Relaxed structures from a DFT study of these cases:
- a single Pt adatom on bare TiN(111), ending in Ti
- a 2-atom Pt cluster on bare TiN(111), ending in Ti
- a 3-atom Pt cluster on bare TiN(111), ending in Ti
- a 4-atom Pt cluster on bare TiN(111), ending in Ti
- a 5-atom Pt cluster on bare TiN(111), ending in Ti
- a 6-atom Pt cluster on bare TiN(111), ending in Ti

They can include metastable forms and reference structures, such as a clean host or a free molecule. Learned potentials proposed many of the starting structures, and made any amorphous part.

A slab (N36O12PtTi48, net moment 3.6 μB), relaxed in PBEsol with the first 48 atoms held:
97
Lattice="10.3475 0 0 -5.1737 8.9612 0 0 0 26.7" pbc="T T F"
O 1.725 0 2
O 6.898 0 2
O -0.862 1.494 2
O 4.311 1.494 2
O 1.725 2.987 2
O 6.898 2.987 2
O -0.862 4.481 2
O 4.311 4.481 2
O -3.449 5.974 2
O 1.725 5.974 2
O -0.862 7.468 2
O 4.311 7.468 2
Ti 3.449 0 2.95
Ti 8.623 0 2.95
Ti 0.862 1.494 2.95
Ti 6.036 1.494 2.95
Ti -1.725 2.987 2.95
Ti 3.449 2.987 2.95
Ti 0.862 4.481 2.95
Ti 6.036 4.481 2.95
Ti -1.725 5.974 2.95
Ti 3.449 5.974 2.95
Ti -4.312 7.468 2.95
Ti 0.862 7.468 2.95
N 0 0 4.17
N 5.174 0 4.17
N 2.587 1.494 4.17
N 7.761 1.494 4.17
N 0 2.987 4.17
N 5.174 2.987 4.17
N -2.587 4.481 4.17
N 2.587 4.481 4.17
N 0 5.974 4.17
N 5.174 5.974 4.17
N -2.587 7.468 4.17
N 2.587 7.468 4.17
Ti 1.725 0 5.389
Ti 6.898 0 5.389
Ti -0.862 1.494 5.389
Ti 4.311 1.494 5.389
Ti 1.725 2.987 5.389
Ti 6.898 2.987 5.389
Ti -0.862 4.481 5.389
Ti 4.311 4.481 5.389
Ti -3.449 5.974 5.389
Ti 1.725 5.974 5.389
Ti -0.862 7.468 5.389
Ti 4.311 7.468 5.389
N 8.625 0.002 6.611
N 0.863 1.49 6.611
N 6.036 1.497 6.611
N -1.724 2.988 6.611
N 3.451 2.985 6.611
N 0.864 4.478 6.608
N 6.033 4.48 6.611
N -1.727 5.974 6.608
N 3.447 5.974 6.611
N 0.864 7.47 6.608
N 6.033 7.469 6.611
N -1.724 8.96 6.611
Ti 0 0 7.843
Ti 5.18 0.004 7.837
Ti 2.59 1.488 7.838
Ti 7.764 1.499 7.838
Ti 0.007 2.983 7.837
Ti 5.174 2.987 7.843
Ti 2.587 4.472 7.837
Ti 7.753 4.484 7.837
Ti 0 5.974 7.834
Ti 5.167 5.974 7.838
Ti -2.594 7.463 7.837
Ti 2.587 7.475 7.837
N -0.866 4.474 9.05
N 1.732 5.974 9.05
N -0.866 7.474 9.05
N 1.725 0.002 9.063
N 6.903 0.008 9.061
N 4.309 1.494 9.063
N 9.483 1.493 9.063
N 1.729 2.979 9.061
N 6.899 2.985 9.063
N 4.313 4.482 9.063
N 6.889 5.974 9.061
N 4.313 7.466 9.063
Ti 3.448 0.003 10.147
Ti 0.861 1.502 10.142
Ti 6.035 1.486 10.142
Ti 3.443 2.993 10.142
Ti 8.621 2.985 10.147
Ti 6.043 4.483 10.142
Ti 3.452 5.974 10.147
Ti -4.304 7.465 10.142
Ti 3.443 8.956 10.142
Ti 0.844 4.512 10.174
Ti -1.688 5.974 10.174
Ti 0.844 7.436 10.174
Pt 0 5.973 12.008

A slab (N36O12PtTi48, net moment 3.5 μB), relaxed in PBEsol with the first 48 atoms held:
97
Lattice="10.3475 0 0 -5.1737 8.9612 0 0 0 26.7" pbc="T T F"
O 1.725 0 2
O 6.898 0 2
O -0.862 1.494 2
O 4.311 1.494 2
O 1.725 2.987 2
O 6.898 2.987 2
O -0.862 4.481 2
O 4.311 4.481 2
O -3.449 5.974 2
O 1.725 5.974 2
O -0.862 7.468 2
O 4.311 7.468 2
Ti 3.449 0 2.95
Ti 8.623 0 2.95
Ti 0.862 1.494 2.95
Ti 6.036 1.494 2.95
Ti -1.725 2.987 2.95
Ti 3.449 2.987 2.95
Ti 0.862 4.481 2.95
Ti 6.036 4.481 2.95
Ti -1.725 5.974 2.95
Ti 3.449 5.974 2.95
Ti -4.312 7.468 2.95
Ti 0.862 7.468 2.95
N 0 0 4.17
N 5.174 0 4.17
N 2.587 1.494 4.17
N 7.761 1.494 4.17
N 0 2.987 4.17
N 5.174 2.987 4.17
N -2.587 4.481 4.17
N 2.587 4.481 4.17
N 0 5.974 4.17
N 5.174 5.974 4.17
N -2.587 7.468 4.17
N 2.587 7.468 4.17
Ti 1.725 0 5.389
Ti 6.898 0 5.389
Ti -0.862 1.494 5.389
Ti 4.311 1.494 5.389
Ti 1.725 2.987 5.389
Ti 6.898 2.987 5.389
Ti -0.862 4.481 5.389
Ti 4.311 4.481 5.389
Ti -3.449 5.974 5.389
Ti 1.725 5.974 5.389
Ti -0.862 7.468 5.389
Ti 4.311 7.468 5.389
N 8.627 0.007 6.611
N 0.863 1.495 6.612
N 6.036 1.492 6.612
N -1.723 2.988 6.612
N 3.453 2.98 6.611
N 0.861 4.479 6.612
N 6.034 4.481 6.613
N -1.732 5.974 6.611
N 3.451 5.974 6.612
N 0.861 7.469 6.612
N 6.034 7.467 6.612
N -1.723 8.96 6.613
Ti -0.001 0.006 7.843
Ti 2.592 1.491 7.843
Ti 7.766 1.496 7.843
Ti 0.003 2.992 7.848
Ti 5.173 2.981 7.843
Ti 2.595 4.464 7.834
Ti 7.755 4.484 7.843
Ti -0.018 5.973 7.834
Ti 5.167 5.974 7.847
Ti -2.592 7.464 7.843
Ti 2.596 7.483 7.834
Ti 0.003 8.956 7.847
N 1.724 5.974 8.986
N 1.724 0 9.068
N 6.903 0.005 9.062
N 4.31 1.496 9.069
N 9.483 1.491 9.069
N 1.729 2.982 9.063
N 6.898 2.987 9.068
N -0.869 4.482 9.063
N 4.313 4.474 9.063
N -3.446 5.974 9.069
N -0.869 7.465 9.063
N 4.313 7.474 9.062
Ti 0.862 1.5 10.145
Ti 6.036 1.487 10.144
Ti -1.719 2.99 10.145
Ti 6.031 4.484 10.145
Ti 6.031 7.464 10.144
Ti -1.719 8.959 10.145
Ti 3.448 2.989 10.152
Ti 0.879 4.509 10.173
Ti -1.722 5.974 10.152
Ti 3.417 5.974 10.173
Ti 0.878 7.44 10.172
Ti 3.448 8.959 10.152
Pt 1.724 5.975 12

A slab (N36O12PtTi48, net moment 7.9 μB), relaxed in r2SCAN+rVV10 with the first 48 atoms held:
97
Lattice="10.3475 0 0 -5.1737 8.9612 0 0 0 26.7" pbc="T T F"
O 1.725 0 2
O 6.898 0 2
O -0.862 1.494 2
O 4.311 1.494 2
O 1.725 2.987 2
O 6.898 2.987 2
O -0.862 4.481 2
O 4.311 4.481 2
O -3.449 5.974 2
O 1.725 5.974 2
O -0.862 7.468 2
O 4.311 7.468 2
Ti 3.449 0 2.95
Ti 8.623 0 2.95
Ti 0.862 1.494 2.95
Ti 6.036 1.494 2.95
Ti -1.725 2.987 2.95
Ti 3.449 2.987 2.95
Ti 0.862 4.481 2.95
Ti 6.036 4.481 2.95
Ti -1.725 5.974 2.95
Ti 3.449 5.974 2.95
Ti -4.312 7.468 2.95
Ti 0.862 7.468 2.95
N 0 0 4.17
N 5.174 0 4.17
N 2.587 1.494 4.17
N 7.761 1.494 4.17
N 0 2.987 4.17
N 5.174 2.987 4.17
N -2.587 4.481 4.17
N 2.587 4.481 4.17
N 0 5.974 4.17
N 5.174 5.974 4.17
N -2.587 7.468 4.17
N 2.587 7.468 4.17
Ti 1.725 0 5.389
Ti 6.898 0 5.389
Ti -0.862 1.494 5.389
Ti 4.311 1.494 5.389
Ti 1.725 2.987 5.389
Ti 6.898 2.987 5.389
Ti -0.862 4.481 5.389
Ti 4.311 4.481 5.389
Ti -3.449 5.974 5.389
Ti 1.725 5.974 5.389
Ti -0.862 7.468 5.389
Ti 4.311 7.468 5.389
N 3.45 -0.001 6.628
N 8.624 0.002 6.627
N 0.864 1.491 6.627
N 6.037 1.496 6.627
N -1.724 2.988 6.628
N 3.451 2.985 6.627
N 0.863 4.48 6.625
N 6.033 4.481 6.627
N -1.726 5.974 6.625
N 3.448 5.974 6.628
N 0.863 7.469 6.625
N 6.033 7.468 6.627
Ti 0 0 7.868
Ti 5.181 0.003 7.864
Ti 2.589 1.491 7.867
Ti 7.763 1.497 7.867
Ti 0.007 2.984 7.863
Ti 5.174 2.987 7.868
Ti 2.586 4.473 7.863
Ti 7.754 4.485 7.863
Ti 0 5.974 7.866
Ti 5.17 5.974 7.867
Ti -2.593 7.463 7.863
Ti 2.586 7.476 7.864
N 1.725 0.003 9.082
N 6.905 0.012 9.077
N 4.309 1.495 9.082
N 9.482 1.492 9.082
N 1.732 2.975 9.077
N 6.899 2.984 9.082
N -0.861 4.483 9.084
N 4.314 4.482 9.082
N 1.722 5.974 9.084
N 6.884 5.974 9.077
N -0.861 7.466 9.084
N 4.314 7.466 9.082
Ti 0.857 1.502 10.205
Ti 6.031 1.486 10.205
Ti -1.723 2.99 10.209
Ti 3.445 2.996 10.205
Ti 0.858 4.488 10.232
Ti 6.045 4.48 10.205
Ti -1.716 5.974 10.232
Ti 3.447 5.974 10.209
Ti -4.302 7.469 10.205
Ti 0.858 7.46 10.232
Ti -1.723 8.959 10.209
Ti 3.445 8.953 10.205
Pt 0 5.973 12.046

A slab (N36O12PtTi48, net moment 5.6 μB), relaxed in RPBE with the first 48 atoms held:
97
Lattice="10.3475 0 0 -5.1737 8.9612 0 0 0 26.7" pbc="T T F"
O 1.725 0 2
O 6.898 0 2
O -0.862 1.494 2
O 4.311 1.494 2
O 1.725 2.987 2
O 6.898 2.987 2
O -0.862 4.481 2
O 4.311 4.481 2
O -3.449 5.974 2
O 1.725 5.974 2
O -0.862 7.468 2
O 4.311 7.468 2
Ti 3.449 0 2.95
Ti 8.623 0 2.95
Ti 0.862 1.494 2.95
Ti 6.036 1.494 2.95
Ti -1.725 2.987 2.95
Ti 3.449 2.987 2.95
Ti 0.862 4.481 2.95
Ti 6.036 4.481 2.95
Ti -1.725 5.974 2.95
Ti 3.449 5.974 2.95
Ti -4.312 7.468 2.95
Ti 0.862 7.468 2.95
N 0 0 4.17
N 5.174 0 4.17
N 2.587 1.494 4.17
N 7.761 1.494 4.17
N 0 2.987 4.17
N 5.174 2.987 4.17
N -2.587 4.481 4.17
N 2.587 4.481 4.17
N 0 5.974 4.17
N 5.174 5.974 4.17
N -2.587 7.468 4.17
N 2.587 7.468 4.17
Ti 1.725 0 5.389
Ti 6.898 0 5.389
Ti -0.862 1.494 5.389
Ti 4.311 1.494 5.389
Ti 1.725 2.987 5.389
Ti 6.898 2.987 5.389
Ti -0.862 4.481 5.389
Ti 4.311 4.481 5.389
Ti -3.449 5.974 5.389
Ti 1.725 5.974 5.389
Ti -0.862 7.468 5.389
Ti 4.311 7.468 5.389
N 3.45 -0.001 6.66
N 8.625 0.001 6.66
N 0.862 1.492 6.66
N 6.036 1.496 6.66
N -1.724 2.988 6.66
N 3.451 2.986 6.66
N 0.863 4.48 6.658
N 6.035 4.48 6.66
N -1.725 5.974 6.658
N 3.448 5.974 6.66
N -4.313 7.469 6.66
N 0.863 7.469 6.657
Ti 0 0 7.923
Ti 5.18 0.003 7.918
Ti 2.589 1.489 7.917
Ti 7.763 1.498 7.917
Ti 0.006 2.985 7.919
Ti 5.174 2.987 7.923
Ti 2.586 4.474 7.919
Ti 7.756 4.485 7.919
Ti 0 5.974 7.921
Ti 5.169 5.974 7.917
Ti -2.592 7.463 7.919
Ti 2.586 7.474 7.918
N 1.724 0.003 9.162
N 6.904 0.01 9.161
N 4.309 1.496 9.162
N 9.482 1.492 9.161
N 1.73 2.978 9.162
N 6.898 2.984 9.162
N -0.865 4.476 9.163
N 4.314 4.482 9.162
N 1.731 5.974 9.162
N 6.888 5.974 9.162
N -0.865 7.473 9.162
N 4.314 7.466 9.161
Ti 3.445 0.008 10.296
Ti 0.859 1.502 10.294
Ti 6.033 1.485 10.294
Ti 3.443 2.994 10.294
Ti 8.619 2.979 10.297
Ti 0.849 4.504 10.327
Ti 6.045 4.483 10.294
Ti -1.698 5.974 10.327
Ti 3.458 5.974 10.297
Ti 0.849 7.446 10.325
Ti -4.303 7.466 10.294
Ti 3.443 8.954 10.294
Pt 0.002 5.977 12.211

A slab (N36O12Pt2Ti48), relaxed in PBEsol with the first 48 atoms held:
98
Lattice="10.3475 0 0 -5.1737 8.9612 0 0 0 26.7" pbc="T T F"
O 1.725 0 2
O 6.898 0 2
O -0.862 1.494 2
O 4.311 1.494 2
O 1.725 2.987 2
O 6.898 2.987 2
O -0.862 4.481 2
O 4.311 4.481 2
O -3.449 5.974 2
O 1.725 5.974 2
O -0.862 7.468 2
O 4.311 7.468 2
Ti 3.449 0 2.95
Ti 8.623 0 2.95
Ti 0.862 1.494 2.95
Ti 6.036 1.494 2.95
Ti -1.725 2.987 2.95
Ti 3.449 2.987 2.95
Ti 0.862 4.481 2.95
Ti 6.036 4.481 2.95
Ti -1.725 5.974 2.95
Ti 3.449 5.974 2.95
Ti -4.312 7.468 2.95
Ti 0.862 7.468 2.95
N 0 0 4.17
N 5.174 0 4.17
N 2.587 1.494 4.17
N 7.761 1.494 4.17
N 0 2.987 4.17
N 5.174 2.987 4.17
N -2.587 4.481 4.17
N 2.587 4.481 4.17
N 0 5.974 4.17
N 5.174 5.974 4.17
N -2.587 7.468 4.17
N 2.587 7.468 4.17
Ti 1.725 0 5.389
Ti 6.898 0 5.389
Ti -0.862 1.494 5.389
Ti 4.311 1.494 5.389
Ti 1.725 2.987 5.389
Ti 6.898 2.987 5.389
Ti -0.862 4.481 5.389
Ti 4.311 4.481 5.389
Ti -3.449 5.974 5.389
Ti 1.725 5.974 5.389
Ti -0.862 7.468 5.389
Ti 4.311 7.468 5.389
N 8.616 0.001 6.612
N 0.863 1.496 6.604
N 6.026 1.497 6.612
N 3.451 2.993 6.611
N 8.615 2.991 6.612
N 0.87 4.489 6.612
N 6.039 4.482 6.616
N -1.72 5.97 6.613
N 3.453 5.981 6.614
N -4.304 7.463 6.611
N 0.866 7.47 6.616
N -1.721 8.959 6.611
Ti 2.593 1.496 7.833
Ti 7.737 1.496 7.84
Ti -0.008 3.008 7.814
Ti 5.169 2.995 7.845
Ti 2.595 4.489 7.844
Ti 0.01 5.973 7.845
Ti 5.184 5.978 7.846
Ti -2.576 7.462 7.842
Ti 5.167 8.942 7.813
Ti -0.004 8.956 7.845
Ti -2.584 4.477 7.854
Ti 2.591 7.474 7.854
N 9.464 1.496 8.975
N 1.733 3.003 9.039
N -3.441 8.951 9.038
N 6.893 0.006 9.071
N 4.322 1.497 9.057
N 6.893 2.989 9.071
N -0.856 4.486 9.068
N 4.316 4.491 9.071
N -3.448 5.981 9.071
N 1.727 5.972 9.071
N -0.856 7.463 9.072
N 4.319 7.466 9.067
Ti 0.863 1.498 10.108
Ti 6.037 4.484 10.141
Ti -1.721 5.979 10.138
Ti 3.453 5.979 10.14
Ti 0.864 7.474 10.14
Ti 3.438 0.04 10.194
Ti 8.651 0.039 10.183
Ti 6.037 1.499 10.16
Ti -1.698 2.959 10.184
Ti 3.437 2.958 10.195
Ti 0.866 4.481 10.156
Ti -4.307 7.478 10.153
Pt -0.722 1.5 11.991
Pt 2.429 1.498 11.992

A slab (N36O12Pt2Ti48), relaxed in PBEsol with the first 48 atoms held:
98
Lattice="10.3475 0 0 -5.1737 8.9612 0 0 0 26.7" pbc="T T F"
O 1.725 0 2
O 6.898 0 2
O -0.862 1.494 2
O 4.311 1.494 2
O 1.725 2.987 2
O 6.898 2.987 2
O -0.862 4.481 2
O 4.311 4.481 2
O -3.449 5.974 2
O 1.725 5.974 2
O -0.862 7.468 2
O 4.311 7.468 2
Ti 3.449 0 2.95
Ti 8.623 0 2.95
Ti 0.862 1.494 2.95
Ti 6.036 1.494 2.95
Ti -1.725 2.987 2.95
Ti 3.449 2.987 2.95
Ti 0.862 4.481 2.95
Ti 6.036 4.481 2.95
Ti -1.725 5.974 2.95
Ti 3.449 5.974 2.95
Ti -4.312 7.468 2.95
Ti 0.862 7.468 2.95
N 0 0 4.17
N 5.174 0 4.17
N 2.587 1.494 4.17
N 7.761 1.494 4.17
N 0 2.987 4.17
N 5.174 2.987 4.17
N -2.587 4.481 4.17
N 2.587 4.481 4.17
N 0 5.974 4.17
N 5.174 5.974 4.17
N -2.587 7.468 4.17
N 2.587 7.468 4.17
Ti 1.725 0 5.389
Ti 6.898 0 5.389
Ti -0.862 1.494 5.389
Ti 4.311 1.494 5.389
Ti 1.725 2.987 5.389
Ti 6.898 2.987 5.389
Ti -0.862 4.481 5.389
Ti 4.311 4.481 5.389
Ti -3.449 5.974 5.389
Ti 1.725 5.974 5.389
Ti -0.862 7.468 5.389
Ti 4.311 7.468 5.389
N 3.443 0.002 6.612
N 8.63 0.011 6.609
N 0.863 1.499 6.614
N 6.039 1.496 6.614
N -1.719 2.997 6.614
N 3.456 2.982 6.613
N 0.865 4.483 6.614
N 6.038 4.479 6.614
N -1.73 5.978 6.613
N 3.456 5.968 6.609
N 0.86 7.47 6.609
N 6.033 7.47 6.614
Ti -0.004 0.01 7.846
Ti 5.158 0 7.834
Ti 2.587 1.491 7.845
Ti 7.772 1.512 7.839
Ti -2.587 4.486 7.846
Ti 2.6 4.464 7.839
Ti -0.016 5.978 7.834
Ti 5.171 5.967 7.846
Ti -2.593 7.471 7.844
Ti 2.61 7.47 7.812
Ti 0.003 3.002 7.854
Ti 5.178 2.977 7.854
N 6.905 0.008 8.987
N 1.731 5.973 8.986
N 1.726 0.004 9.07
N -0.859 1.506 9.066
N 4.305 1.498 9.069
N 1.729 2.988 9.073
N 6.904 2.992 9.074
N -0.867 4.485 9.069
N 4.316 4.476 9.068
N -3.446 5.977 9.07
N -0.87 7.471 9.06
N 4.318 7.471 9.056
Ti 3.454 0.007 10.145
Ti 0.863 1.5 10.14
Ti 6.038 4.483 10.142
Ti -1.719 5.98 10.144
Ti 6.028 7.472 10.137
Ti 8.604 0.011 10.172
Ti 6.057 1.457 10.184
Ti -1.718 2.993 10.158
Ti 3.454 2.995 10.158
Ti 0.885 4.528 10.184
Ti 3.429 5.976 10.168
Ti 0.886 7.475 10.159
Pt 1.787 6.019 12.01
Pt 1.783 8.932 12.012

A slab (N36O12Pt2Ti48, net moment 1.6 μB), relaxed in PBEsol with the first 48 atoms held:
98
Lattice="10.3475 0 0 -5.1737 8.9612 0 0 0 26.7" pbc="T T F"
O 1.725 0 2
O 6.898 0 2
O -0.862 1.494 2
O 4.311 1.494 2
O 1.725 2.987 2
O 6.898 2.987 2
O -0.862 4.481 2
O 4.311 4.481 2
O -3.449 5.974 2
O 1.725 5.974 2
O -0.862 7.468 2
O 4.311 7.468 2
Ti 3.449 0 2.95
Ti 8.623 0 2.95
Ti 0.862 1.494 2.95
Ti 6.036 1.494 2.95
Ti -1.725 2.987 2.95
Ti 3.449 2.987 2.95
Ti 0.862 4.481 2.95
Ti 6.036 4.481 2.95
Ti -1.725 5.974 2.95
Ti 3.449 5.974 2.95
Ti -4.312 7.468 2.95
Ti 0.862 7.468 2.95
N 0 0 4.17
N 5.174 0 4.17
N 2.587 1.494 4.17
N 7.761 1.494 4.17
N 0 2.987 4.17
N 5.174 2.987 4.17
N -2.587 4.481 4.17
N 2.587 4.481 4.17
N 0 5.974 4.17
N 5.174 5.974 4.17
N -2.587 7.468 4.17
N 2.587 7.468 4.17
Ti 1.725 0 5.389
Ti 6.898 0 5.389
Ti -0.862 1.494 5.389
Ti 4.311 1.494 5.389
Ti 1.725 2.987 5.389
Ti 6.898 2.987 5.389
Ti -0.862 4.481 5.389
Ti 4.311 4.481 5.389
Ti -3.449 5.974 5.389
Ti 1.725 5.974 5.389
Ti -0.862 7.468 5.389
Ti 4.311 7.468 5.389
N 3.447 0.003 6.605
N 8.618 0.001 6.613
N 0.858 1.49 6.612
N 6.04 1.499 6.611
N -1.721 2.987 6.613
N 3.454 2.989 6.612
N 0.865 4.475 6.611
N 6.037 4.486 6.613
N -1.724 5.973 6.608
N 3.448 5.971 6.613
N 0.863 7.466 6.608
N 6.03 7.467 6.611
Ti 5.176 0.012 7.829
Ti 2.586 1.495 7.832
Ti 7.764 1.504 7.843
Ti 0.001 2.979 7.843
Ti 5.185 2.991 7.844
Ti -2.576 4.479 7.838
Ti 2.593 4.475 7.843
Ti 0.005 5.963 7.831
Ti 5.163 5.977 7.844
Ti -2.599 7.472 7.831
Ti 2.583 7.457 7.838
Ti 5.165 8.953 7.846
N -0.859 7.461 9.027
N 1.71 0.004 9.057
N 6.905 0.003 9.052
N 4.316 1.508 9.055
N 9.483 1.491 9.07
N 1.724 2.986 9.064
N 6.903 2.998 9.069
N -0.858 4.47 9.063
N 4.314 4.481 9.07
N 1.73 5.964 9.062
N 6.893 5.97 9.053
N 4.3 7.469 9.07
Ti 0.861 1.495 10.142
Ti 3.448 2.989 10.142
Ti 8.616 2.99 10.143
Ti 0.857 4.488 10.135
Ti 3.447 5.981 10.142
Ti 8.619 0 10.153
Ti 6.015 1.464 10.184
Ti 6.038 4.482 10.153
Ti -1.744 6.001 10.172
Ti -4.276 7.47 10.186
Ti 0.848 7.497 10.17
Ti -1.711 8.938 10.158
Pt -2.522 7.446 12.019
Pt -0.001 8.896 12.017

A slab (N36O12Pt2Ti48), relaxed in PBEsol with the first 48 atoms held:
98
Lattice="10.3475 0 0 -5.1737 8.9612 0 0 0 26.7" pbc="T T F"
O 1.725 0 2
O 6.898 0 2
O -0.862 1.494 2
O 4.311 1.494 2
O 1.725 2.987 2
O 6.898 2.987 2
O -0.862 4.481 2
O 4.311 4.481 2
O -3.449 5.974 2
O 1.725 5.974 2
O -0.862 7.468 2
O 4.311 7.468 2
Ti 3.449 0 2.95
Ti 8.623 0 2.95
Ti 0.862 1.494 2.95
Ti 6.036 1.494 2.95
Ti -1.725 2.987 2.95
Ti 3.449 2.987 2.95
Ti 0.862 4.481 2.95
Ti 6.036 4.481 2.95
Ti -1.725 5.974 2.95
Ti 3.449 5.974 2.95
Ti -4.312 7.468 2.95
Ti 0.862 7.468 2.95
N 0 0 4.17
N 5.174 0 4.17
N 2.587 1.494 4.17
N 7.761 1.494 4.17
N 0 2.987 4.17
N 5.174 2.987 4.17
N -2.587 4.481 4.17
N 2.587 4.481 4.17
N 0 5.974 4.17
N 5.174 5.974 4.17
N -2.587 7.468 4.17
N 2.587 7.468 4.17
Ti 1.725 0 5.389
Ti 6.898 0 5.389
Ti -0.862 1.494 5.389
Ti 4.311 1.494 5.389
Ti 1.725 2.987 5.389
Ti 6.898 2.987 5.389
Ti -0.862 4.481 5.389
Ti 4.311 4.481 5.389
Ti -3.449 5.974 5.389
Ti 1.725 5.974 5.389
Ti -0.862 7.468 5.389
Ti 4.311 7.468 5.389
N 3.453 0.005 6.613
N 0.86 1.496 6.615
N 6.039 1.485 6.612
N -1.719 2.98 6.612
N 3.44 2.988 6.611
N 0.856 4.48 6.613
N 6.036 4.48 6.603
N -1.721 5.982 6.611
N 3.445 5.973 6.61
N -4.309 7.47 6.61
N 0.861 7.47 6.615
N 3.455 8.951 6.611
Ti 2.583 1.504 7.845
Ti 7.773 1.472 7.839
Ti 5.16 2.969 7.815
Ti -2.565 4.483 7.815
Ti 2.577 4.483 7.844
Ti -0.007 5.982 7.845
Ti 5.171 5.978 7.832
Ti -2.584 7.477 7.844
Ti 2.584 7.459 7.846
Ti -5.165 8.959 7.846
Ti 5.178 0.005 7.853
Ti -0.007 2.986 7.853
N 6.91 2.966 8.977
N 4.297 4.479 9.039
N -3.441 5.986 9.039
N 1.729 0.007 9.075
N 4.306 1.495 9.07
N 9.487 1.486 9.073
N 1.728 2.989 9.073
N -0.861 4.486 9.069
N 1.716 5.974 9.075
N -0.866 7.465 9.073
N 4.307 7.475 9.056
N 1.73 8.956 9.073
Ti 0.86 1.492 10.142
Ti 0.864 4.48 10.139
Ti 6.036 4.48 10.11
Ti 0.865 7.469 10.142
Ti -1.725 8.96 10.139
Ti 8.623 0 10.157
Ti 6.054 1.532 10.186
Ti 3.455 2.989 10.156
Ti 8.579 2.991 10.186
Ti -1.73 5.969 10.155
Ti 3.492 5.978 10.194
Ti 6.01 7.432 10.193
Pt 6.83 3.104 11.997
Pt 5.257 5.83 11.999

A slab (N36O12Pt2Ti48, net moment 6.5 μB), relaxed in r2SCAN+rVV10 with the first 48 atoms held:
98
Lattice="10.3475 0 0 -5.1737 8.9612 0 0 0 26.7" pbc="T T F"
O 1.725 0 2
O 6.898 0 2
O -0.862 1.494 2
O 4.311 1.494 2
O 1.725 2.987 2
O 6.898 2.987 2
O -0.862 4.481 2
O 4.311 4.481 2
O -3.449 5.974 2
O 1.725 5.974 2
O -0.862 7.468 2
O 4.311 7.468 2
Ti 3.449 0 2.95
Ti 8.623 0 2.95
Ti 0.862 1.494 2.95
Ti 6.036 1.494 2.95
Ti -1.725 2.987 2.95
Ti 3.449 2.987 2.95
Ti 0.862 4.481 2.95
Ti 6.036 4.481 2.95
Ti -1.725 5.974 2.95
Ti 3.449 5.974 2.95
Ti -4.312 7.468 2.95
Ti 0.862 7.468 2.95
N 0 0 4.17
N 5.174 0 4.17
N 2.587 1.494 4.17
N 7.761 1.494 4.17
N 0 2.987 4.17
N 5.174 2.987 4.17
N -2.587 4.481 4.17
N 2.587 4.481 4.17
N 0 5.974 4.17
N 5.174 5.974 4.17
N -2.587 7.468 4.17
N 2.587 7.468 4.17
Ti 1.725 0 5.389
Ti 6.898 0 5.389
Ti -0.862 1.494 5.389
Ti 4.311 1.494 5.389
Ti 1.725 2.987 5.389
Ti 6.898 2.987 5.389
Ti -0.862 4.481 5.389
Ti 4.311 4.481 5.389
Ti -3.449 5.974 5.389
Ti 1.725 5.974 5.389
Ti -0.862 7.468 5.389
Ti 4.311 7.468 5.389
N 3.448 0.002 6.621
N 8.62 0.001 6.628
N 0.859 1.491 6.626
N 6.038 1.497 6.625
N -1.722 2.988 6.627
N 3.453 2.989 6.626
N 0.866 4.475 6.625
N 6.037 4.483 6.628
N -1.725 5.975 6.623
N 3.447 5.973 6.627
N 0.862 7.469 6.623
N 6.032 7.467 6.625
Ti 0.008 5.961 7.844
Ti 5.175 0.011 7.861
Ti 2.587 1.494 7.851
Ti 7.764 1.501 7.862
Ti 0.002 2.985 7.867
Ti 5.182 2.988 7.869
Ti -2.582 4.48 7.861
Ti 2.588 4.478 7.867
Ti 5.166 5.975 7.862
Ti -2.596 7.473 7.861
Ti 2.585 7.463 7.861
Ti 5.169 8.955 7.869
N 6.897 0.002 9.083
N -0.861 1.494 9.085
N 4.325 1.506 9.082
N 1.722 2.992 9.082
N 6.9 3.001 9.08
N -0.858 4.466 9.072
N 4.311 4.48 9.085
N -3.45 5.976 9.083
N 1.736 5.963 9.072
N -0.863 7.469 9.069
N 4.299 7.473 9.08
N -3.466 8.956 9.082
Ti 3.444 0.01 10.227
Ti 8.616 0.002 10.216
Ti 0.87 1.493 10.2
Ti 6.034 1.484 10.24
Ti 3.446 2.98 10.2
Ti 8.608 2.989 10.203
Ti 0.849 4.504 10.201
Ti 6.038 4.487 10.216
Ti -1.724 5.983 10.222
Ti 3.455 5.987 10.203
Ti -4.302 7.464 10.24
Ti 0.855 7.472 10.221
Pt -2.53 7.431 12.055
Pt 0.003 8.894 12.056
